Relaxed structures: amorphous SiO2/HfO2 with an oxide layer of 50% La and 50% V

Each slab has the added oxide between SiO2 below and HfO2 above. Learned potentials melted, quenched and relaxed it. DFT then relaxed only its middle, for up to 12 steps.

A slab (Hf24La4O112Si24V4), relaxed in r2SCAN:
168
Lattice="10.5 0 0 0 10.5 0 0 0 30" pbc="T T F"
O 8.393 4.509 5.181
O 8.244 7.063 5.171
O 7.973 9.884 5.255
O 0.347 5.81 5.392
O 7.394 2.097 5.523
O 5.726 4.216 5.656
O 3.001 4.612 5.685
Si 9.213 5.822 5.707
O 9.852 1.128 5.859
Si 8.248 0.815 6.031
Si 7.237 3.66 5.959
Si 8.273 8.459 6.012
O 0.649 3.451 6.102
Si 1.443 4.853 6.195
O 4.195 2.248 6.292
Si 4.308 3.884 6.379
O 9.821 8.393 6.449
Si 0.405 1.994 6.739
O 1.873 1.411 6.99
O 9.158 5.789 7.334
O 1.326 9.439 7.259
Si 3.43 1.327 7.38
O 7.431 8.527 7.428
O 3.8 10.243 7.484
O 7.784 0.582 7.585
O 7.485 3.846 7.572
O 1.698 5.361 7.726
Si 0.031 8.687 7.852
O 4.382 4.26 7.983
O 3.086 7.684 8.046
O 10.147 2.132 8.135
Si 2.68 9.255 8.107
Si 8.338 4.94 8.43
Si 7.905 9.722 8.466
Si 1.965 6.646 8.665
O 0.535 7.417 8.722
O 9.495 9.501 8.796
O 3.798 1.893 8.852
Si 4.5 3.276 9.271
O 7.317 5.835 9.368
O 9.285 4.197 9.478
Si 10.228 2.877 9.617
O 2.392 9.63 9.651
O 7.14 9.682 9.864
O 1.191 3.56 9.991
O 5.829 2.951 10.164
O 2.139 6.117 10.171
O 3.67 4.13 10.318
Si 2.199 4.589 10.676
O 5.664 7.364 10.841
O 9.883 1.96 10.853
Si 6.797 6.186 10.867
Si 2.65 9.558 11.245
Si 7.681 9.811 11.392
O 4.262 9.589 11.471
O 9.195 9.34 11.581
Si 5.735 3.481 11.722
O 5.962 5.057 11.658
O 7.48 0.836 11.824
O 8.091 6.495 11.832
O 1.598 0.089 11.949
O 2.084 8.199 11.973
Si 5.256 8.406 12.029
O 2.235 4.61 12.324
O 4.357 2.968 12.413
O 6.71 9.013 12.419
Hf 0.29 9.105 12.644
O 6.83 2.973 12.797
O 9.796 4.512 12.875
La 10.463 1.971 13.043
V 9.215 6.01 13.134
Si 6.861 1.404 13.198
Si 3.106 3.499 13.258
O 0.063 7.158 13.277
O 4.596 7.874 13.407
O 5.55 0.767 13.829
O 2.097 2.42 13.768
La 2.486 6.763 13.963
O 10.433 10.132 14.233
O 8.089 1.221 14.289
O 3.729 4.527 14.402
O 8.56 6.1 14.687
La 4.551 9.704 15.089
O 2.32 8.725 15.193
O 10.303 2.972 15.349
O 6.386 5.354 15.609
O 0.89 5.405 15.654
Si 7.655 0.956 15.832
V 4.732 5.116 15.792
O 4.069 6.6 16.013
O 6.751 10.124 16.154
O 3.552 1.241 16.252
V 0.288 4.082 16.428
La 0.438 9.31 16.378
O 7.09 2.329 16.476
Hf 8.011 6.072 16.674
O 8.912 0.596 16.834
O 8.729 7.932 16.93
O 4.572 4.179 17.225
O 9.19 4.509 17.247
O 1.702 3.283 17.315
V 2.719 1.865 17.505
O 1.484 0.627 17.835
Hf 7.853 9.55 17.97
O 6.667 6.303 18.195
Hf 7.995 2.432 18.257
O 1.19 7.832 18.508
O 5.887 9.137 18.586
O 9.79 9.748 18.781
O 7.061 0.83 18.984
O 3.648 1.753 18.968
Hf 5.171 5.009 18.993
O 9.684 2.15 19.244
O 4.311 6.902 19.236
O 7.06 3.831 19.332
Hf 0.472 0.738 19.562
O 8.12 8.21 19.653
O 3.458 4.381 19.786
Hf 2.684 7.878 19.799
Hf 5.232 0.165 19.94
O 9.442 5.821 19.911
Hf 6.244 7.661 19.939
Hf 10.113 7.73 19.875
O 3.488 9.687 19.886
O 0.794 9.456 20.694
Hf 8.109 4.792 20.849
O 5.993 5.699 20.771
O 5.23 2.081 20.876
Hf 3.349 2.854 20.854
O 1.476 1.957 20.999
O 1.499 6.731 20.961
O 5.918 9.225 21.197
O 7.77 6.443 22.032
O 9.896 7.671 22.078
O 9.357 3.706 22.216
O 4.305 3.992 22.486
O 4.323 0.613 22.646
O 6.936 0.611 22.596
O 9.643 0.715 22.624
O 6.834 4.058 22.605
O 4.373 7.463 22.611
Hf 0.23 9.523 22.561
O 1.551 4.085 22.829
Hf 0.882 6.082 22.812
Hf 5.813 2.339 22.982
Hf 5.919 5.873 23.012
Hf 0.481 2.283 23.089
O 1.623 0.426 23.154
Hf 5.72 9.552 23.325
O 1.645 8.03 23.359
Hf 8.494 7.294 23.684
O 6.519 7.821 23.814
Hf 8.405 3.986 24.007
O 9.798 5.718 24.02
Hf 3.099 4.088 24.132
O 9.233 9.194 24.122
Hf 8.273 0.673 24.16
Hf 3.199 0.809 24.293
Hf 3.339 7.435 24.269
O 4.446 2.409 24.522
O 7.167 2.425 24.49
O 4.524 5.701 24.531
O 7.368 5.66 24.509
O 9.642 2.342 24.642
O 2.07 5.844 24.573
O 1.968 2.418 24.694
O 3.9 9.39 24.717
O 6.657 10.229 24.9

A slab (Hf24La4O112Si24V4), relaxed in r2SCAN:
168
Lattice="10.5 0 0 0 10.5 0 0 0 30" pbc="T T F"
O 4.413 2.258 5.419
O 3.94 5.146 5.469
O 2.058 3.404 5.608
O 4.41 7.723 5.723
O 5.436 10.142 5.811
O 2.868 0.084 5.88
O 1.858 6.798 5.879
O 9.622 7.086 5.927
Si 3.628 3.621 5.953
O 0.536 1.276 6.117
O 7.02 7.79 6.085
Si 4.308 0.776 6.168
Si 3.434 6.524 6.205
O 0.703 9.109 6.298
O 10.113 3.799 6.449
Si 5.616 8.594 6.374
Si 0.883 2.815 6.537
O 7.891 5.193 6.558
Si 0.564 7.515 6.555
Si 1.424 10.497 6.616
Si 8.194 6.815 6.679
Si 8.693 3.921 7.222
O 8.135 2.381 7.27
O 3.928 3.719 7.542
O 4.317 1.161 7.76
O 3.536 6.479 7.815
O 5.439 8.671 7.991
O 1.507 2.741 8.053
O 1.609 0.13 8.238
O 0.491 7.145 8.152
O 6.822 0.281 8.288
O 8.406 7.182 8.259
Si 4.563 2.6 8.497
Si 7.302 1.797 8.554
O 6.127 2.892 8.594
O 8.848 4.271 8.783
Si 1.221 1.483 9.041
Si 6.03 9.64 9.142
O 10.118 1.439 9.214
Si 9.74 7.282 9.198
Si 3.909 6.47 9.386
O 5.478 6 9.587
O 3.984 2.806 9.976
O 4.786 10.228 9.999
O 7.825 1.76 10.092
O 3.009 5.306 10.115
O 6.945 8.789 10.129
O 3.682 7.85 10.247
O 9.752 8.621 10.154
Si 9.01 4.581 10.335
O 9.754 6.039 10.305
O 1.809 1.493 10.526
Si 9.354 1.73 10.604
Si 3.606 4.047 10.947
O 7.502 4.648 10.917
Si 6.162 5.518 10.992
O 9.702 3.28 11.077
Si 4.069 9.228 11.069
O 9.618 0.447 11.581
Si 9.531 9.311 11.64
O 4.957 4.655 11.706
Si 6.729 8.392 11.688
O 6.608 6.805 11.842
O 2.882 9.919 11.885
V 2.699 1.451 12.114
O 2.721 3.431 12.135
O 5.271 8.925 12.172
O 8.093 8.938 12.347
O 4.381 1.461 12.654
O 0.126 8.659 12.672
O 1.648 6.439 13.242
O 1.78 1.227 13.38
O 9.326 6.048 13.352
V 0.205 7.122 13.623
O 6.557 5.133 13.857
O 6.533 1.497 14.116
O 8.535 3.298 14.137
Si 4.92 1.341 14.22
La 3.739 5.007 14.208
V 8.126 5.012 14.223
La 2.683 9.171 14.471
O 4.384 10.487 14.864
Si 7.69 2.172 15.011
O 4.34 2.621 15.024
O 3.813 7.197 15.146
O 0.399 7.6 15.227
O 8.706 0.946 15.366
O 0.738 10.27 15.668
O 8.223 5.487 15.849
O 2.522 4.312 15.952
O 7.128 2.962 16.292
O 5.01 5.026 16.333
V 10.108 0.777 16.402
O 0.137 2.293 16.692
Hf 4.031 3.188 16.969
O 2.527 8.775 16.985
Hf 4.119 7.034 17.107
Hf 6.903 4.727 17.238
Hf 0.502 8.474 17.344
La 0.805 4.551 17.55
O 9.972 6.787 17.743
O 5.044 8.698 17.748
O 9.668 10.037 17.674
O 4.626 1.269 17.934
O 2.452 6.377 18.103
O 2.563 3.245 18.288
O 1.861 0.658 18.445
O 5.612 3.551 18.355
O 5.748 6.18 18.4
Hf 3.495 10.086 18.382
O 8.541 4.697 18.665
O 8.616 1.674 18.862
O 0.71 8.474 19.298
O 8.294 8.456 19.478
Hf 9.087 6.627 19.596
Hf 9.042 10.377 19.647
O 0.384 3.287 19.737
Hf 5.485 1.836 19.823
O 3.483 8.594 19.813
Hf 1.999 2.062 19.854
Hf 5.407 4.801 20.016
Hf 2.123 7.18 19.978
La 5.946 8.284 19.95
Hf 8.883 3.126 20.062
O 3.849 0.616 20.335
O 4.096 3.205 20.33
O 7.052 0.27 20.387
O 0.301 5.998 20.403
O 0.166 0.628 20.495
O 6.891 3.298 20.46
O 3.798 5.933 20.489
O 7.196 6.036 20.49
O 1.986 1.919 22.069
O 5.487 1.917 22.067
O 8.988 1.917 22.067
O 1.986 7.17 22.076
O 5.486 7.168 22.071
O 8.991 7.167 22.074
O 1.989 4.644 22.269
O 5.487 4.643 22.267
O 8.99 4.642 22.267
O 1.989 9.892 22.266
O 5.489 9.891 22.264
O 8.993 9.89 22.266
Hf 0.24 0.507 22.553
Hf 3.739 0.507 22.552
Hf 7.242 0.505 22.551
Hf 0.239 5.758 22.561
Hf 3.738 5.758 22.559
Hf 7.24 5.756 22.558
Hf 1.988 3.17 23.655
Hf 5.488 3.168 23.653
Hf 8.989 3.168 23.653
Hf 1.989 8.423 23.659
Hf 5.49 8.421 23.655
Hf 8.991 8.42 23.657
O 0.236 1.875 24.026
O 3.741 1.876 24.022
O 7.239 1.876 24.021
O 0.237 7.125 24.035
O 3.744 7.127 24.031
O 7.237 7.128 24.026
O 0.239 4.315 24.083
O 3.738 4.316 24.082
O 7.239 4.316 24.081
O 0.241 9.567 24.082
O 3.738 9.569 24.079
O 7.241 9.568 24.078

A slab (Hf24La4O112Si24V4), relaxed in r2SCAN:
168
Lattice="10.5 0 0 0 10.5 0 0 0 30" pbc="T T F"
O 0.461 9.756 5.331
O 0.655 1.933 5.437
O 9.621 7.134 5.526
O 3.019 0.403 5.764
O 9.746 4.379 5.83
Si 1.363 0.512 5.941
Si 9.87 8.713 6.025
O 8.379 9.39 6.015
Si 10.28 2.947 6.421
O 5.738 10.232 6.444
Si 9.252 5.818 6.474
Si 4.124 10.233 6.821
O 7.651 5.815 6.88
O 3.642 8.702 6.882
O 8.962 2.128 6.959
O 4.944 6.432 6.958
Si 7.14 9.61 7.072
O 2.16 6.698 7.421
O 0.056 8.493 7.478
O 1.25 0.537 7.557
Si 3.674 7.267 7.593
O 0.745 3.134 7.737
Si 6.43 6.566 7.672
O 6.796 8.162 7.735
O 10.139 5.967 7.831
Si 0.728 7.141 8.073
O 7.773 0.113 8.185
O 4.055 0.388 8.315
Si 8.644 1.46 8.411
Si 0.999 1.764 8.594
O 7.638 2.453 9.2
O 6.143 5.999 9.194
O 3.961 7.389 9.188
O 10.051 1.355 9.263
O 2.354 2.095 9.4
Si 3.785 1.32 9.622
O 0.541 7.178 9.709
O 5.088 2.244 9.962
Si 6.617 2.624 10.444
O 8.39 6.33 10.462
Si 6.879 5.733 10.586
Si 9.96 6.651 10.825
Si 4.362 7.218 10.794
O 3.41 0.44 10.911
O 6.777 4.164 10.942
O 5.789 6.597 11.428
O 3.153 6.353 11.456
O 10.465 5.317 11.593
O 4.433 8.653 11.552
O 0.928 10.042 11.562
O 7.104 1.673 11.656
O 9.885 7.872 11.896
Si 2.29 0.328 12.055
O 8.703 10.121 12.121
Si 10.156 9.393 12.303
O 1.794 1.786 12.538
O 9.635 1.994 12.568
Si 8.251 1.138 12.668
Si 2.977 6.185 13.077
Si 0.163 5.253 13.216
Si 4.189 8.901 13.151
O 2.949 9.962 13.24
Si 0.504 2.224 13.414
O 1.4 6.243 13.512
O 0.548 3.784 13.746
O 3.744 4.96 13.706
O 3.634 7.515 13.792
O 9.259 5.7 13.918
O 10.344 9.402 13.939
O 5.481 9.391 13.989
O 7.789 0.967 14.18
O 6.903 3.985 14.444
La 7.842 8.844 14.663
O 0.531 1.292 14.76
V 7.89 5.206 14.997
O 4.193 1.023 15.06
O 6.927 6.577 15.302
Si 0.267 10.29 15.281
O 2.715 3.361 15.633
La 4.17 5.242 15.866
V 5.08 10.187 15.88
O 6.763 10.12 16.131
La 7.061 2.308 16.225
O 1.31 9.421 16.154
O 4.321 8.719 16.288
O 9.454 10.2 16.259
V 3.499 2.117 16.355
O 8.395 4.471 16.442
O 9.468 7.622 16.355
O 4.98 3.168 16.703
O 2.516 6.45 17.002
O 2.225 1.396 17.21
O 4.939 0.674 17.328
Hf 2.645 8.411 17.35
V 10 8.765 17.468
La 8.587 5.99 18.518
O 0.837 7.898 18.468
O 8.893 8.487 18.662
O 3.03 9.852 18.739
O 7.185 2.192 18.82
O 6.622 4.802 18.831
O 0.015 10.282 18.801
O 3.637 4.861 18.939
O 0.236 5.062 18.867
O 6.665 7.422 18.979
O 3.625 7.455 19.043
O 10.488 2.24 19.096
O 7.139 10.263 19.121
O 3.613 1.994 19.242
Hf 1.929 6.015 19.186
Hf 5.432 0.919 19.335
Hf 1.74 0.985 19.274
Hf 8.838 0.923 19.496
Hf 5.232 6.107 19.556
Hf 7.031 3.592 20.491
Hf 0.05 3.689 20.501
O 8.741 4.65 20.483
Hf 7.117 8.704 20.468
Hf 10.498 8.774 20.516
Hf 3.558 3.509 20.573
Hf 3.415 8.834 20.565
O 5.139 9.909 20.576
O 1.87 4.694 20.756
O 1.681 9.997 20.8
O 1.719 7.377 20.878
O 8.837 7.452 20.941
O 8.909 10.008 20.895
O 1.772 2.206 20.973
O 5.447 2.161 20.956
O 8.714 2.196 21.019
O 5.278 4.69 20.987
O 5.26 7.453 21.076
O 0.039 8.585 22.648
O 3.537 8.584 22.65
O 7.039 8.585 22.649
O 0.037 3.332 22.655
O 3.534 3.333 22.652
O 7.036 3.334 22.652
O 0.036 0.805 22.848
O 3.536 0.806 22.845
O 7.038 0.809 22.846
O 0.034 6.057 22.849
O 3.537 6.057 22.848
O 7.035 6.057 22.847
Hf 1.786 1.921 23.136
Hf 5.287 1.921 23.134
Hf 8.788 1.922 23.138
Hf 1.786 7.17 23.132
Hf 5.286 7.172 23.134
Hf 8.784 7.171 23.135
Hf 0.035 4.585 24.238
Hf 3.536 4.584 24.237
Hf 7.034 4.584 24.237
Hf 0.036 9.832 24.236
Hf 3.536 9.835 24.234
Hf 7.037 9.835 24.234
O 1.786 3.289 24.609
O 5.285 3.288 24.607
O 8.787 3.29 24.609
O 1.786 8.539 24.604
O 5.288 8.54 24.605
O 8.786 8.54 24.606
O 1.787 0.48 24.662
O 5.286 0.481 24.659
O 8.786 0.481 24.664
O 1.786 5.73 24.66
O 5.285 5.731 24.661
O 8.782 5.73 24.663

A slab (Hf24La4O112Si24V4), relaxed in r2SCAN:
168
Lattice="10.5 0 0 0 10.5 0 0 0 30" pbc="T T F"
O 3.448 8.718 5.247
O 0.634 7.739 5.402
O 6.03 9.548 5.377
O 8.596 8.468 5.736
O 4.009 0.845 5.844
O 7.993 0.663 6.009
Si 2.166 7.961 5.973
Si 4.506 9.771 5.959
O 9.42 3.087 6.127
O 9.349 5.873 6.219
O 2.666 6.396 6.199
Si 7.485 9.611 6.15
O 3.148 3.468 6.311
Si 9.773 7.464 6.292
O 10.472 0.589 6.393
Si 9.185 1.55 6.687
Si 3.411 1.947 6.906
Si 9.834 4.478 6.932
Si 2.521 4.906 6.907
O 0.948 4.583 7.081
O 1.863 9.152 7.088
Si 1.078 0.036 7.449
O 2.069 1.305 7.564
O 4.611 9.432 7.556
O 7.209 9.273 7.713
O 10.144 7.732 7.868
O 4.399 2.02 8.204
O 8.902 1.745 8.287
O 3.348 5.159 8.265
O 9.188 4.302 8.421
Si 5.838 8.989 8.511
O 0.243 10.16 8.789
O 5.655 7.423 8.899
Si 0.367 8.534 9.102
Si 9.255 2.945 9.325
O 1.941 8.144 9.527
Si 4.378 2.566 9.743
O 5.666 9.867 9.823
O 5.721 3.434 9.883
Si 3.038 5.091 9.857
O 0.138 2.517 10.045
O 3.103 3.505 10.142
Si 5.623 6.693 10.349
O 1.657 5.714 10.416
O 8.21 3.259 10.508
O 6.86 5.668 10.521
O 10.344 7.841 10.515
O 4.234 5.904 10.6
Si 6.852 4.066 10.826
Si 1.4 7.286 10.853
O 4.368 1.496 10.954
O 1.858 0.877 11.29
Si 0.418 1.627 11.389
Si 5.477 9.501 11.375
O 5.631 7.853 11.523
O 9.79 0.49 11.593
Si 3.32 0.775 11.953
O 3.962 9.746 11.982
O 6.574 10.339 12.114
O 6.621 3.865 12.409
O 1.86 7.567 12.355
O 0.424 2.665 12.63
O 8.533 8.312 12.784
Hf 8.376 0.006 12.853
O 7.94 1.818 13.411
O 3.296 1.294 13.496
Si 7.595 3.34 13.584
O 9.034 4.239 13.707
Si 10.482 3.411 13.986
O 6.761 6.161 13.965
La 4.035 7.612 14.02
V 7.466 7.707 14.012
La 0.226 8.15 14.121
O 6.232 8.768 14.243
O 1.255 10.286 14.226
O 1.124 4.516 14.288
Si 2.626 0.458 14.748
O 9.164 10.131 14.654
O 3.74 5.395 14.862
O 7.01 3.615 15.063
O 10.169 2.378 15.171
O 3.661 9.816 15.237
Si 2.148 5.292 15.3
O 1.76 6.867 15.269
O 8.638 7.29 15.285
Hf 8.012 5.36 15.632
Hf 10.377 0.533 15.905
O 2.058 1.392 15.989
O 4.816 7.541 16.24
O 6.341 10.442 16.45
O 0.474 9.034 16.456
O 9.675 4.78 16.577
O 2.209 4.541 16.73
Hf 4.762 5.551 16.825
O 4.591 3.455 16.859
La 6.555 2.034 16.97
O 6.717 5.453 17.013
Hf 4.772 9.482 16.995
Hf 2.864 2.708 17.432
O 9.39 0.675 17.616
O 4.015 0.905 17.677
V 1.301 8.397 17.844
O 2.916 8.739 17.865
V 9.813 4.095 18.169
O 8.396 3.19 18.394
O 1.058 6.859 18.494
O 0.732 3.062 18.621
O 4.391 5.973 18.652
O 5.301 9.84 19.035
O 0.71 9.485 19.113
O 5.681 2.21 19.177
O 9.702 5.345 19.242
O 3.152 2.512 19.417
Hf 9.364 0.076 19.522
V 4.432 0.995 19.557
O 8.223 8.989 19.742
O 2.977 0.306 20.4
O 7.856 0.936 20.417
O 2.503 4.811 20.541
Hf 0.915 6.089 20.491
Hf 1.485 2.782 20.625
La 7.255 3.183 20.605
Hf 4.234 6.046 20.566
Hf 6.539 9.491 20.621
O 2.678 7.475 20.675
Hf 1.831 9.234 20.812
O 0.266 0.981 20.929
O 5.337 0.692 21.132
O 5.338 4.467 21.148
O 5.414 7.804 21.098
O 0.13 4.197 21.17
O 0.201 7.876 21.175
O 1.382 2.59 22.776
O 6.632 2.58 22.777
O 1.385 6.078 22.771
O 6.634 6.082 22.774
O 1.384 9.581 22.775
O 6.635 9.576 22.776
O 4.107 2.579 22.97
O 9.355 2.584 22.967
O 4.109 6.079 22.967
O 9.358 6.082 22.964
O 4.109 9.579 22.967
O 9.36 9.585 22.969
Hf 5.223 0.829 23.261
Hf 10.473 0.835 23.26
Hf 5.224 4.331 23.259
Hf 10.476 4.333 23.257
Hf 5.227 7.829 23.26
Hf 10.476 7.831 23.255
Hf 2.639 2.581 24.358
Hf 7.889 2.582 24.36
Hf 2.64 6.079 24.355
Hf 7.892 6.08 24.357
Hf 2.64 9.578 24.358
Hf 7.89 9.579 24.359
O 1.346 0.837 24.729
O 6.596 0.83 24.73
O 1.347 4.337 24.733
O 6.598 4.334 24.73
O 1.348 7.83 24.727
O 6.599 7.831 24.733
O 3.786 0.828 24.783
O 9.037 0.832 24.785
O 3.789 4.33 24.783
O 9.04 4.332 24.783
O 3.789 7.829 24.784
O 9.04 7.83 24.78

A slab (Hf24La4O112Si24V4), relaxed in r2SCAN:
168
Lattice="10.5 0 0 0 10.5 0 0 0 30" pbc="T T F"
O 6.463 9.793 5.499
O 0.962 0.732 5.553
O 8.982 10.395 5.56
O 8.366 7.775 5.737
O 3.79 0.089 5.781
O 9.45 2.54 5.801
O 7.145 3.904 5.88
O 9.337 5.275 6.11
Si 7.912 9.303 6.078
Si 9.97 1.032 6.16
O 4.889 5.607 6.183
O 4.597 8.189 6.227
Si 5.062 9.721 6.337
Si 2.286 0.317 6.417
O 4.737 3.018 6.423
Si 8.681 3.822 6.448
Si 5.747 4.28 6.615
Si 9.066 6.73 6.792
Si 4.341 6.861 7.088
O 0.046 7.358 7.122
O 1.889 9.407 7.128
O 2.49 1.681 7.29
O 2.732 6.909 7.433
Si 3.699 2.698 7.613
Si 1.471 7.931 7.686
O 7.829 9.237 7.712
O 9.979 0.842 7.776
O 5.452 10.163 7.876
O 8.748 3.639 8.068
O 8.011 6.479 8.051
O 3.157 4.156 8.153
O 6.177 4.528 8.165
O 5.326 6.929 8.398
O 4.516 2.015 8.832
O 0.675 4.201 8.792
Si 6.609 5.971 8.772
Si 6.807 9.943 8.766
O 7.655 0.775 9.192
Si 9.295 0.807 9.232
Si 9.739 3.687 9.341
O 1.302 8.18 9.287
Si 2.157 4.183 9.444
O 9.793 9.934 9.894
O 9.773 2.178 9.968
O 2.515 2.798 10.244
O 6.358 9.248 10.164
O 6.887 5.88 10.3
Si 3.955 1.967 10.393
Si 0.172 8.669 10.402
O 9.304 4.72 10.49
O 2.256 5.396 10.494
O 9.678 7.383 10.586
O 3.446 0.611 11.081
Si 9.554 6.009 11.441
O 4.978 2.722 11.459
La 3.217 8.503 11.707
O 1.011 9.11 11.669
Si 6.597 9.038 11.761
Si 6.71 6.096 11.869
O 6.059 7.554 12.062
Si 1.936 5.346 12.161
O 8.119 9.312 12.195
O 5.534 5.15 12.357
O 0.34 5.791 12.364
O 8.239 6.127 12.435
O 9.87 1.147 12.726
Si 5.687 3.567 12.677
O 2.04 3.831 12.655
O 2.831 6.549 12.701
O 5.502 9.781 12.723
La 1.805 1.596 12.779
O 7.276 3.395 12.89
V 8.668 0.155 13.274
O 7.122 0.948 13.522
O 2.765 9.551 13.66
Si 5.802 0.115 14.124
O 4.977 3.457 14.139
O 4.483 1.012 14.312
Hf 8.182 3.469 14.695
O 8.971 10.113 14.8
O 10.152 3.231 14.863
O 0.724 8.169 15.02
Si 4.199 2.427 15.114
O 2.608 2.664 15.083
V 1.877 9.4 15.099
O 1.171 0.522 15.155
O 7.997 5.259 15.339
O 6.257 9.872 15.486
La 9.33 6.976 15.691
O 7.516 2.106 15.921
Hf 0.843 2.319 16.099
O 2.941 9.076 16.369
O 4.731 2.324 16.592
Hf 7.925 0.327 16.651
O 9.815 1.325 16.964
O 8.779 8.858 17.006
O 10.417 5.381 17.253
La 4.808 8.913 17.684
O 6.257 0.401 18.035
O 1.205 2.826 18.078
O 6.06 6.527 18.36
O 3.621 0.349 18.522
Hf 4.808 2.056 18.54
O 3.698 3.895 18.615
O 6.089 3.91 18.57
O 3.669 6.71 18.583
O 8.803 6.828 18.602
O 8.608 0.203 18.713
O 9.05 3.701 18.736
V 9.834 5.318 18.783
Hf 9.747 8.852 18.75
O 0.833 7.694 18.855
Hf 10.072 1.733 18.978
O 0.617 10.366 19.028
V 4.899 5.342 19.085
O 0.781 5.213 19.816
O 6.143 8.832 19.835
Hf 2.143 3.569 19.927
Hf 7.103 0.111 20.018
Hf 2.301 0.263 20.024
Hf 2.274 7.037 19.969
Hf 7.222 7.069 20.006
Hf 7.388 3.597 20.077
O 6.123 1.879 20.154
O 0.957 1.947 20.43
O 3.466 1.989 20.442
O 8.623 1.917 20.524
O 5.881 5.432 20.537
O 8.501 5.36 20.526
O 8.64 8.764 20.468
O 3.044 8.868 20.463
O 3.328 5.292 20.561
O 2.163 0.12 22.167
O 7.416 0.126 22.153
O 2.164 3.609 22.174
O 7.416 3.622 22.153
O 2.166 7.108 22.167
O 7.418 7.119 22.151
O 4.69 7.118 22.347
O 4.687 0.122 22.351
O 9.941 0.122 22.363
O 4.689 3.62 22.356
O 9.942 3.62 22.366
O 9.944 7.122 22.358
Hf 8.826 1.872 22.645
Hf 8.827 5.372 22.641
Hf 3.573 8.868 22.644
Hf 8.828 8.872 22.642
Hf 3.569 1.87 22.653
Hf 3.571 5.368 22.652
Hf 6.157 0.122 23.736
Hf 6.161 3.622 23.738
Hf 6.16 7.121 23.733
Hf 0.909 0.118 23.754
Hf 0.907 3.617 23.758
Hf 0.909 7.117 23.752
O 2.2 1.862 24.131
O 7.447 1.875 24.11
O 2.199 5.366 24.126
O 7.448 5.375 24.105
O 2.2 8.863 24.115
O 7.448 8.872 24.103
O 5.008 1.871 24.172
O 10.257 1.869 24.182
O 5.009 5.375 24.172
O 10.256 5.372 24.178
O 5.009 8.872 24.166
O 10.258 8.869 24.179
